Relaxed structures: Fm-3m TiN(100) on Pnma GeSe(100)

8 cells of TiN(100) on 4 of GeSe(100), with [01-1] along [011]; the film is strained by +1.6% and −4.9% in the plane and +0.9% along its normal. The learned potential PET-MAD placed the film on the substrate, for up to three pairs of terminations. DFT then relaxed up to 6 Å on each side of the interface, with the rest of the substrate held and the rest of the film rigid, and the same atoms of each slab alone.

The strained slab of Fm-3m TiN(100) alone (48 N and 48 Ti atoms), relaxed in r2SCAN+rVV10:
96
Lattice="3.7854 4.5711 0 -7.5709 9.1422 0 0 0 24" pbc="T T F"
N -0.327 0.617 6.624
N 1.565 2.902 6.624
N -0.801 4.616 6.624
N -3.166 6.331 6.624
N 1.092 6.902 6.624
N -5.532 8.045 6.624
N -1.274 8.616 6.624
N -3.639 10.33 6.624
Ti -0.564 2.616 6.814
Ti -2.93 4.331 6.814
Ti 1.329 4.902 6.814
Ti -1.037 6.616 6.814
Ti -3.403 8.331 6.814
Ti -5.769 10.045 6.814
Ti -1.51 10.616 6.814
Ti -3.876 12.33 6.814
Ti -0.328 0.617 8.843
N -0.564 2.617 8.797
Ti 1.566 2.903 8.843
N -2.929 4.331 8.797
Ti -0.8 4.617 8.843
N 1.329 4.902 8.797
Ti -3.167 6.331 8.843
N -1.037 6.616 8.797
Ti 1.092 6.902 8.843
Ti -5.531 8.045 8.843
N -3.402 8.331 8.797
Ti -1.273 8.616 8.843
N -5.769 10.045 8.797
Ti -3.64 10.33 8.843
N -1.511 10.616 8.797
N -3.875 12.33 8.797
Ti -0.564 2.616 10.895
Ti -2.93 4.331 10.895
Ti 1.329 4.902 10.895
Ti -1.037 6.617 10.895
Ti -3.404 8.33 10.895
Ti -5.768 10.045 10.895
Ti -1.51 10.616 10.895
Ti -3.877 12.33 10.895
N -0.327 0.617 10.967
N 1.565 2.902 10.967
N -0.8 4.617 10.967
N -3.166 6.331 10.967
N 1.092 6.902 10.967
N -5.532 8.045 10.967
N -1.274 8.616 10.967
N -3.639 10.331 10.967
Ti -0.328 0.618 13.084
N -0.563 2.616 13.051
Ti 1.565 2.903 13.084
N -2.929 4.33 13.051
Ti -0.801 4.617 13.084
N 1.33 4.902 13.051
Ti -3.167 6.332 13.084
N -1.036 6.616 13.051
Ti 1.092 6.903 13.084
Ti -5.532 8.046 13.084
N -3.402 8.33 13.051
Ti -1.274 8.617 13.084
N -5.768 10.044 13.051
Ti -3.64 10.331 13.084
N -1.509 10.616 13.051
N -3.875 12.33 13.051
N -0.327 0.615 15.196
Ti -0.566 2.615 15.173
N 1.565 2.901 15.196
Ti -2.932 4.33 15.173
N -0.801 4.615 15.196
Ti 1.327 4.901 15.173
N -3.166 6.329 15.196
Ti -1.039 6.615 15.173
N 1.092 6.9 15.196
N -5.532 8.043 15.196
Ti -3.405 8.329 15.173
N -1.274 8.614 15.196
Ti -5.771 10.043 15.173
N -3.64 10.329 15.196
Ti -1.512 10.615 15.173
Ti -3.878 12.329 15.173
Ti -0.327 0.616 17.195
Ti 1.566 2.901 17.195
Ti -0.8 4.615 17.195
Ti -3.166 6.33 17.195
Ti 1.093 6.901 17.195
Ti -5.532 8.044 17.195
Ti -1.273 8.615 17.195
Ti -3.639 10.329 17.195
N -0.563 2.617 17.402
N -2.929 4.331 17.402
N 1.33 4.902 17.402
N -1.036 6.616 17.402
N -3.402 8.331 17.402
N -5.768 10.045 17.402
N -1.509 10.616 17.402
N -3.875 12.33 17.402
